Relaxed structures: Pd5Zn

Films of Pd5Zn with (10-10) faces were cut to different thicknesses. Each has the bulk's composition, and bare surfaces. Indices refer to the conventional cell of the ordered crystal (P-62m). On the hexagonal axes of the simpler crystal in which Zn and Pd aren't told apart, (10-10) is of the type {11-20}. The in-plane lattice was held at the bulk's, and all atoms relaxed.

Pd5Zn (P-62m), relaxed in PBEsol:
{"group": "P-62m", "cell": {"a": 4.718, "c": 4.474}, "sites": [["Pd", "2c", "1/3", "2/3", 0], ["Pd", "3g", 0, 0.3306, 0.5], ["Zn", "1a", 0, 0, 0]]}

Pd5Zn (P-62m), relaxed in r2SCAN+D3(BJ):
{"group": "P-62m", "cell": {"a": 4.728, "c": 4.475}, "sites": [["Pd", "2c", "1/3", "2/3", 0], ["Pd", "3g", 0, 0.3291, 0.5], ["Zn", "1a", 0, 0, 0]]}

The (10-10) surface of Pd5Zn (P-62m), 4.1 Å film, relaxed in r2SCAN:
6
Lattice="4.7556 0 0 0 4.5041 0 0 0 15.7239" pbc="T T F"
Pd 3.186 2.252 6.548
Pd 4.721 0 6.582
Zn 2.353 0 7.862
Pd 0.856 2.252 7.862
Pd 4.721 0 9.142
Pd 3.186 2.252 9.176

The (10-10) surface of Pd5Zn (P-62m), 4.1 Å film, relaxed in PBEsol:
6
Lattice="4.7176 0 0 0 4.4735 0 0 0 15.7239" pbc="T T F"
Pd 4.672 0 6.591
Pd 3.174 2.237 6.559
Zn 2.325 0 7.862
Pd 0.854 2.237 7.862
Pd 4.672 0 9.132
Pd 3.174 2.237 9.165

The (10-10) surface of Pd5Zn (P-62m), 4.1 Å film, relaxed in r2SCAN+D3(BJ):
6
Lattice="4.728 0 0 0 4.4754 0 0 0 15.7239" pbc="T T F"
Pd 3.154 2.238 6.539
Pd 4.707 0 6.574
Zn 2.352 0 7.862
Pd 0.838 2.238 7.862
Pd 4.707 0 9.149
Pd 3.154 2.238 9.185

The (10-10) surface of Pd5Zn (P-62m), 8.2 Å film, relaxed in r2SCAN:
12
Lattice="4.7556 0 0 0 4.5041 0 0 0 19.8096" pbc="T T F"
Pd 3.173 2.252 6.514
Pd 4.672 0 6.602
Zn 2.357 0 7.822
Pd 0.836 2.252 7.811
Pd 0.043 0 9.242
Pd 3.186 2.252 9.187
Pd 2.42 0 10.568
Pd 0.808 2.252 10.623
Zn 4.735 0 11.988
Pd 3.214 2.252 11.999
Pd 2.295 0 13.208
Pd 0.795 2.252 13.295

The (10-10) surface of Pd5Zn (P-62m), 8.2 Å film, relaxed in PBEsol:
12
Lattice="4.7176 0 0 0 4.4735 0 0 0 19.8096" pbc="T T F"
Pd 3.16 2.237 6.544
Pd 4.638 0 6.622
Zn 2.335 0 7.833
Pd 0.828 2.237 7.829
Pd 0.032 0 9.243
Pd 3.16 2.237 9.202
Pd 2.391 0 10.567
Pd 0.801 2.237 10.608
Zn 4.694 0 11.976
Pd 3.187 2.237 11.981
Pd 2.279 0 13.188
Pd 0.801 2.237 13.266

The (10-10) surface of Pd5Zn (P-62m), 8.2 Å film, relaxed in r2SCAN+D3(BJ):
12
Lattice="4.728 0 0 0 4.4754 0 0 0 19.8096" pbc="T T F"
Pd 3.144 2.238 6.508
Pd 4.669 0 6.586
Zn 2.355 0 7.827
Pd 0.822 2.238 7.817
Pd 0.038 0 9.233
Pd 3.157 2.238 9.186
Pd 2.402 0 10.577
Pd 0.793 2.238 10.623
Zn 4.719 0 11.983
Pd 3.186 2.238 11.992
Pd 2.305 0 13.224
Pd 0.78 2.238 13.301

The (10-10) surface of Pd5Zn (P-62m), 12.3 Å film, relaxed in r2SCAN:
18
Lattice="4.7556 0 0 0 4.5041 0 0 0 23.8954" pbc="T T F"
Pd 3.159 2.252 6.492
Pd 4.635 0 6.601
Zn 2.336 0 7.824
Pd 0.826 2.252 7.784
Pd 0.039 0 9.239
Pd 3.179 2.252 9.165
Pd 2.41 0 10.581
Pd 0.813 2.252 10.597
Zn 0.033 0 11.948
Pd 3.217 2.252 11.948
Pd 2.41 0 13.315
Pd 0.813 2.252 13.298
Pd 0.039 0 14.657
Pd 3.179 2.252 14.731
Zn 2.336 0 16.072
Pd 0.826 2.252 16.112
Pd 4.635 0 17.294
Pd 3.159 2.252 17.403

The (10-10) surface of Pd5Zn (P-62m), 12.3 Å film, relaxed in PBEsol:
18
Lattice="4.7176 0 0 0 4.4735 0 0 0 23.8954" pbc="T T F"
Pd 3.151 2.237 6.546
Pd 4.611 0 6.636
Zn 2.321 0 7.848
Pd 0.82 2.237 7.821
Pd 3.153 2.237 9.202
Pd 0.03 0 9.252
Pd 2.381 0 10.59
Pd 0.802 2.237 10.601
Zn 0.024 0 11.948
Pd 3.179 2.237 11.948
Pd 2.381 0 13.306
Pd 0.802 2.237 13.295
Pd 0.03 0 14.644
Pd 3.153 2.237 14.693
Zn 2.321 0 16.048
Pd 0.82 2.237 16.075
Pd 4.611 0 17.26
Pd 3.151 2.237 17.349

The (10-10) surface of Pd5Zn (P-62m), 12.3 Å film, relaxed in r2SCAN+D3(BJ):
18
Lattice="4.728 0 0 0 4.4754 0 0 0 23.8954" pbc="T T F"
Pd 3.133 2.238 6.498
Pd 4.64 0 6.595
Zn 2.339 0 7.833
Pd 0.814 2.238 7.803
Pd 0.035 0 9.24
Pd 3.152 2.238 9.175
Pd 2.392 0 10.587
Pd 0.798 2.238 10.603
Zn 0.027 0 11.948
Pd 3.19 2.238 11.948
Pd 2.392 0 13.309
Pd 0.798 2.238 13.292
Pd 0.035 0 14.656
Pd 3.152 2.238 14.721
Zn 2.339 0 16.062
Pd 0.814 2.238 16.093
Pd 4.64 0 17.301
Pd 3.133 2.238 17.397

The (10-10) surface of Pd5Zn (P-62m), 16.3 Å film, relaxed in r2SCAN:
24
Lattice="4.7556 0 0 0 4.5041 0 0 0 27.9812" pbc="T T F"
Pd 3.147 2.252 6.469
Pd 4.612 0 6.594
Zn 2.321 0 7.815
Pd 0.813 2.252 7.766
Pd 3.169 2.252 9.145
Pd 0.03 0 9.231
Pd 2.402 0 10.57
Pd 0.809 2.252 10.579
Zn 0.031 0 11.948
Pd 3.217 2.252 11.92
Pd 2.413 0 13.305
Pd 0.813 2.252 13.286
Pd 0.035 0 14.676
Pd 3.19 2.252 14.696
Zn 2.408 0 16.034
Pd 0.839 2.252 16.062
Pd 0.024 0 17.411
Pd 3.187 2.252 17.402
Pd 2.408 0 18.75
Pd 0.791 2.252 18.836
Zn 4.699 0 20.167
Pd 3.191 2.252 20.216
Pd 2.234 0 21.387
Pd 0.77 2.252 21.512

The (10-10) surface of Pd5Zn (P-62m), 16.3 Å film, relaxed in PBEsol:
24
Lattice="4.7176 0 0 0 4.4735 0 0 0 27.9812" pbc="T T F"
Pd 3.142 2.237 6.542
Pd 4.594 0 6.644
Pd 0.811 2.237 7.82
Zn 2.309 0 7.855
Pd 3.146 2.237 9.2
Pd 0.025 0 9.261
Pd 2.375 0 10.595
Pd 0.8 2.237 10.603
Pd 3.179 2.237 11.938
Zn 0.022 0 11.961
Pd 2.383 0 13.311
Pd 0.802 2.237 13.3
Pd 0.025 0 14.671
Pd 3.161 2.237 14.681
Zn 2.381 0 16.02
Pd 0.82 2.237 16.043
Pd 0.017 0 17.387
Pd 3.158 2.237 17.379
Pd 2.383 0 18.721
Pd 0.787 2.237 18.782
Zn 4.668 0 20.127
Pd 3.169 2.237 20.161
Pd 2.236 0 21.337
Pd 0.783 2.237 21.439

The (10-10) surface of Pd5Zn (P-62m), 16.3 Å film, relaxed in r2SCAN+D3(BJ):
24
Lattice="4.728 0 0 0 4.4754 0 0 0 27.9812" pbc="T T F"
Pd 3.122 2.238 6.487
Pd 4.617 0 6.6
Zn 2.325 0 7.837
Pd 0.804 2.238 7.796
Pd 0.029 0 9.243
Pd 3.145 2.238 9.167
Pd 2.386 0 10.588
Pd 0.798 2.238 10.597
Pd 3.192 2.238 11.932
Zn 0.026 0 11.955
Pd 2.394 0 13.31
Pd 0.802 2.238 13.289
Pd 0.03 0 14.672
Pd 3.166 2.238 14.692
Zn 2.39 0 16.027
Pd 0.828 2.238 16.049
Pd 0.022 0 17.393
Pd 3.162 2.238 17.385
Pd 2.393 0 18.738
Pd 0.781 2.238 18.814
Zn 4.689 0 20.144
Pd 3.168 2.238 20.185
Pd 2.253 0 21.381
Pd 0.758 2.238 21.494
